Relaxed structures from a DFT study of the gas-phase ligand exchange RhCl(PF3)2 + Al(CH3)3 → Rh(CH3)(PF3)2 + Al(CH3)2Cl

They can include metastable forms and fragments. Learned potentials proposed many of the starting structures.

A free molecule (1 C, 6 F, 3 H, 2 P and 1 Rh atoms, singlet), relaxed in ωB97X-D3(BJ):
13
pbc="F F F"
Rh 0.478 -0.604 -0.182
C -0.708 -1.15 -1.772
H 0.006 -1.113 -2.619
H -0.957 -2.202 -1.529
H -1.635 -0.66 -2.102
F -0.829 1.912 1.179
P -0.958 0.867 0.02
F -2.445 0.465 0.269
F -1.196 1.877 -1.145
F 3.045 -0.813 1.88
P 1.74 -0.017 1.517
F 1.105 0.016 2.947
F 2.355 1.421 1.535

The products' complex (1 Al, 3 C, 1 Cl, 6 F, 9 H, 2 P and 1 Rh atoms, singlet), relaxed in ωB97X-D3(BJ):
23
pbc="F F F"
Rh -0.038 -0.58 0.749
Cl -0.861 3.007 0.146
F -1.635 -3.262 -0.046
P -1.742 -1.717 0.143
F -3.076 -1.684 0.958
F -2.338 -1.364 -1.255
F -1.262 -0.453 3.737
P -1.014 0.431 2.467
F -0.337 1.641 3.176
F -2.452 1.001 2.312
Al 0.185 1.31 -0.597
C 0.531 1.357 -2.503
H -0.361 1.001 -3.047
H 0.726 2.387 -2.844
H 1.375 0.72 -2.811
C 0.898 -1.606 -0.822
H 1.781 -1.061 -1.184
H 1.246 -2.539 -0.341
H 0.307 -1.893 -1.705
C 1.72 0.777 0.774
H 2.423 0.919 -0.07
H 2.174 -0.057 1.341
H 1.749 1.664 1.422

An intermediate (1 Al, 3 C, 1 Cl, 6 F, 9 H, 2 P and 1 Rh atoms, singlet), relaxed in ωB97X-D3(BJ):
23
pbc="F F F"
Rh -0.31 0.913 0.855
Cl -2.409 0.159 -0.042
F 2.166 1.06 2.896
P 1.716 1.175 1.407
F 2.751 0.195 0.779
F 2.441 2.511 1.05
F -2.485 0.546 3.205
P -0.965 0.688 2.911
F -0.623 1.794 3.956
F -0.451 -0.545 3.715
Al -0.635 -0.721 -1.178
C -1.13 -0.968 -3.048
H -0.236 -1.027 -3.694
H -1.678 -1.917 -3.178
H -1.771 -0.161 -3.442
C 0.299 -2.16 -0.237
H 1.388 -2.086 -0.408
H -0.021 -3.147 -0.614
H 0.141 -2.149 0.853
C 0.356 1.269 -1.202
H -0.356 1.317 -2.046
H 1.326 0.921 -1.592
H 0.485 2.334 -0.945

The reactants' complex (1 Al, 3 C, 1 Cl, 6 F, 9 H, 2 P and 1 Rh atoms, singlet), relaxed in ωB97X-D3(BJ):
23
pbc="F F F"
Rh -0.638 0.591 1.027
Cl -2.608 -0.587 1.36
F 1.561 2.307 -0.581
P 1.113 1.79 0.817
F 1.1 3.16 1.564
F 2.485 1.268 1.334
F -2.815 1.689 -1.005
P -1.99 2.114 0.235
F -3.123 2.693 1.119
F -1.414 3.457 -0.32
Al 0.254 -0.996 -0.535
C -1.118 -1.987 -1.489
H -1.713 -2.61 -0.802
H -1.829 -1.291 -1.965
H -0.695 -2.629 -2.279
C 2.048 -0.812 -1.283
H 2.819 -0.411 -0.608
H 2.393 -1.805 -1.624
H 2.025 -0.17 -2.181
C 0.449 -1.204 1.614
H 0.003 -1.173 2.62
H 1.543 -1.173 1.711
H 0.149 -2.221 1.271
